Relaxed surfaces of RhTe2 (P-3m1)

Miller indices refer to the conventional cell with roughly a = 3.9 Å, c = 5.4 Å. A slab's termination, or an adsorbate's site, needn't be the most stable one. Unless it was free, the lattice is the bulk crystal's, which may come from another functional.

A (0001) slab with O added as an adsorbate (1 O, 6 Rh and 12 Te atoms), relaxed in RPBE with the first 9 atoms held:
19
Lattice="0 6.7923 0 -5.8823 3.3962 0 0 0 22.5355" pbc="T T F"
Te -1.961 1.132 5.721
Te -3.922 4.528 5.721
Te 0 4.528 5.721
Rh 0 0 7.174
Rh -1.961 3.396 7.174
Rh -3.922 6.792 7.174
Te -3.922 2.264 8.577
Te 0 2.264 8.577
Te -1.961 5.66 8.577
Te -1.829 1.056 11.32
Te -3.876 4.399 11.649
Te -5.748 7.949 11.649
Rh -1.84 3.222 12.918
Rh -3.71 6.775 12.918
Rh -0.14 0.081 13.009
Te -1.935 5.46 14.396
Te -5.696 5.738 14.396
Te -3.3 1.906 14.663
O -4.969 2.869 14.794

A (0001) slab with O added as an adsorbate (1 O, 6 Rh and 12 Te atoms), relaxed in RPBE with the first 9 atoms held:
19
Lattice="0 6.7923 0 -5.8823 3.3962 0 0 0 22.5355" pbc="T T F"
Te -1.961 1.132 5.721
Te -3.922 4.528 5.721
Te 0 4.528 5.721
Rh 0 0 7.174
Rh -1.961 3.396 7.174
Rh -3.922 6.792 7.174
Te -3.922 2.264 8.577
Te 0 2.264 8.577
Te -1.961 5.66 8.577
Te -1.943 1.142 11.462
Te -3.939 4.538 11.462
Te 0 4.508 11.462
Rh -2.009 3.424 12.916
Rh 0 6.737 12.916
Rh -3.874 6.82 12.916
Te 0 2.264 14.197
Te -3.922 2.264 14.379
Te -1.961 5.66 14.379
O 0 2.264 16.04

A (0001) slab with O added as an adsorbate (1 O, 6 Rh and 12 Te atoms), relaxed in RPBE with the first 9 atoms held:
19
Lattice="0 6.7923 0 -5.8823 3.3962 0 0 0 22.5355" pbc="T T F"
Te -1.961 1.132 5.721
Te -3.922 4.528 5.721
Te 0 4.528 5.721
Rh 0 0 7.174
Rh -1.961 3.396 7.174
Rh -3.922 6.792 7.174
Te -3.922 2.264 8.577
Te 0 2.264 8.577
Te -1.961 5.66 8.577
Te -1.973 1.139 11.424
Te -0.114 4.502 12.137
Te -3.956 4.64 12.137
Rh -2.085 3.004 13.192
Rh -3.644 7.096 13.192
Rh -0.311 0.179 13.276
Te -4.191 2.42 14.709
Te -0.41 2.157 15.034
Te -2.073 6.068 15.034
O -1.587 0.916 16.181

A (0001) slab (6 Rh and 12 Te atoms), relaxed in RPBE with the first 9 atoms held:
18
Lattice="0 6.7923 0 -5.8823 3.3962 0 0 0 22.5355" pbc="T T F"
Te -1.961 1.132 5.721
Te -3.922 4.528 5.721
Te 0 4.528 5.721
Rh 0 0 7.174
Rh -1.961 3.396 7.174
Rh -3.922 6.792 7.174
Te -3.922 2.264 8.577
Te 0 2.264 8.577
Te -1.961 5.66 8.577
Te -3.938 4.533 11.45
Te -0.012 4.54 11.45
Te -1.985 1.146 11.46
Rh -0.021 0.012 12.865
Rh -1.968 3.414 12.868
Rh -3.941 6.789 12.868
Te -3.936 2.272 14.305
Te -0.018 2.27 14.321
Te -1.975 5.673 14.321

A (0001) slab with OH added as an adsorbate (1 H, 1 O, 6 Rh and 12 Te atoms), relaxed in RPBE with the first 9 atoms held:
20
Lattice="0 6.7923 0 -5.8823 3.3962 0 0 0 22.5355" pbc="T T F"
Te -1.961 1.132 5.721
Te -3.922 4.528 5.721
Te 0 4.528 5.721
Rh 0 0 7.174
Rh -1.961 3.396 7.174
Rh -3.922 6.792 7.174
Te -3.922 2.264 8.577
Te 0 2.264 8.577
Te -1.961 5.66 8.577
Te -3.925 4.519 11.494
Te 0 4.508 11.511
Te -1.957 7.915 11.494
Rh -2.031 3.417 12.969
Rh 0 6.714 12.963
Rh -3.851 6.814 12.969
Te 0 2.246 14.114
Te -1.952 5.647 14.426
Te -3.93 9.043 14.426
O 0 2.057 16.151
H 0 2.952 16.539

A (0001) slab with OH added as an adsorbate (1 H, 1 O, 6 Rh and 12 Te atoms), relaxed in RPBE with the first 9 atoms held:
20
Lattice="0 6.7923 0 -5.8823 3.3962 0 0 0 22.5355" pbc="T T F"
Te -1.961 1.132 5.721
Te -3.922 4.528 5.721
Te 0 4.528 5.721
Rh 0 0 7.174
Rh -1.961 3.396 7.174
Rh -3.922 6.792 7.174
Te -3.922 2.264 8.577
Te 0 2.264 8.577
Te -1.961 5.66 8.577
Te -2.04 7.911 11.369
Te -0.171 4.374 11.934
Te -4.174 4.509 11.934
Rh -3.727 6.939 13.034
Rh -2.249 3.077 13.216
Rh -0.449 6.752 13.223
Te -2.257 5.391 14.634
Te -4.329 8.986 14.633
Te -0.415 2.061 14.834
O -1.611 1.373 16.384
H -1.187 1.683 17.204
